Relaxed point defects in KGaS2 (C2/c)

Each is one defect in a periodic cell, named by the atoms that it adds and removes. Nearby atoms may have rearranged, and its site needn't be the most stable one. Unless it was free, the lattice is the bulk crystal's, which may come from another functional.

One K vacancy (Ga32K31S64, charge -1), relaxed in r2SCAN:
127
Lattice="10.4573 -10.4571 0.0019 10.4573 10.4571 0.0019 -2.6222 0 14.6008" pbc="T T T"
S 9.773 -8.452 1.002
S 4.624 -3.304 1.002
S 14.991 -3.236 1.002
S 9.841 1.912 1.003
S 12.264 -5.732 1.059
S 7.34 -0.81 1.058
S 17.636 -0.647 1.051
S 12.43 4.559 1.05
K 7.195 -5.871 1.62
K 9.798 -3.272 1.615
K 12.412 -0.653 1.62
K 2.139 -0.474 1.605
K 15.023 1.957 1.609
K 7.028 4.414 1.614
K 9.798 7.184 1.598
Ga 11.081 -7.175 2.396
Ga 13.711 -4.548 2.39
Ga 5.895 -1.99 2.395
Ga 16.317 -1.983 2.387
Ga 8.523 0.636 2.39
Ga 18.974 0.674 2.384
Ga 11.092 3.242 2.386
Ga 13.748 5.9 2.383
S 7.149 1.92 3.648
S 4.534 4.535 3.649
S 9.784 4.613 3.631
S 7.23 7.17 3.634
S 12.376 7.209 3.624
S 9.823 9.76 3.628
S 9.771 -5.83 3.689
S 7.239 -3.295 3.694
S 12.364 -3.239 3.682
S 9.829 -0.708 3.688
S 4.614 -0.615 3.655
S 15.035 -0.599 3.657
S 1.998 2.003 3.658
S 12.471 1.964 3.664
S 17.587 1.955 3.65
S 15.025 4.517 3.657
Ga 8.493 -7.219 4.937
Ga 5.852 -4.576 4.941
Ga 3.307 -1.975 4.898
Ga 13.75 -1.966 4.939
Ga 0.64 0.693 4.899
Ga 11.104 0.677 4.944
Ga 8.502 3.225 4.9
Ga 5.837 5.89 4.901
K 4.58 1.961 5.574
K 12.407 -5.867 5.679
K 9.805 -3.268 5.695
K 7.195 -0.656 5.683
K 17.652 -0.655 5.676
K 15.033 1.956 5.698
K 12.406 4.589 5.676
K 9.809 7.186 5.67
S 1.967 -0.648 6.227
S 7.173 4.56 6.229
S 9.764 -8.533 6.314
S 7.144 -5.927 6.282
S 4.534 -3.304 6.316
S 15.057 -3.242 6.316
S 12.451 -0.622 6.282
S 9.826 1.991 6.317
S 11.106 -4.557 8.333
S 8.499 -1.957 8.304
S 5.89 0.659 8.319
S 3.279 3.277 8.262
S 13.72 3.268 8.303
S 11.089 5.874 8.344
S 8.478 8.474 8.291
S 16.32 0.64 8.35
K 8.487 -7.184 8.909
K 5.88 -4.576 8.919
K 3.255 -1.95 8.891
K 13.719 -1.954 8.909
K 0.656 0.642 8.895
K 11.103 0.645 8.92
K 8.486 3.279 8.891
K 5.893 5.878 8.901
Ga 12.439 -5.894 9.651
Ga 9.787 -3.25 9.69
Ga 7.196 -0.66 9.675
Ga 17.654 -0.682 9.682
Ga 4.562 1.984 9.651
Ga 15.012 1.977 9.688
Ga 12.425 4.562 9.68
Ga 9.773 7.201 9.687
S 8.486 -9.758 10.927
S 11.061 -7.191 10.901
S 3.257 -4.521 10.945
S 13.73 -4.519 10.917
S 0.695 -1.967 10.934
S 5.824 -1.956 10.942
S 3.263 0.612 10.908
S 8.486 0.708 10.949
S 5.933 3.274 10.923
S 11.051 3.27 10.946
S 5.927 -7.192 10.956
S 8.494 -4.622 10.956
S 11.155 -1.963 10.964
S 16.283 -1.965 10.957
S 13.72 0.605 10.957
S 8.49 5.83 10.963
Ga 4.548 -5.896 12.212
Ga 7.194 -3.247 12.215
Ga -0.665 -0.657 12.205
Ga 9.776 -0.665 12.218
Ga 1.971 1.982 12.194
Ga 12.425 1.984 12.214
Ga 4.54 4.548 12.2
Ga 7.203 7.211 12.235
K 8.548 -7.218 13.01
K 11.14 -4.633 12.996
K 13.727 -1.975 13.003
K 3.24 -1.913 13.007
K 16.341 0.648 12.996
K 5.829 0.679 12.996
K 8.482 3.269 13.002
K 11.103 5.884 12.997
S 5.864 -4.569 13.545
S 0.651 0.665 13.513
S 5.865 5.876 13.547
S 8.479 -1.95 13.595
S 11.099 0.665 13.551
S 3.25 3.268 13.564
S 13.71 3.275 13.601
S 8.501 8.511 13.606
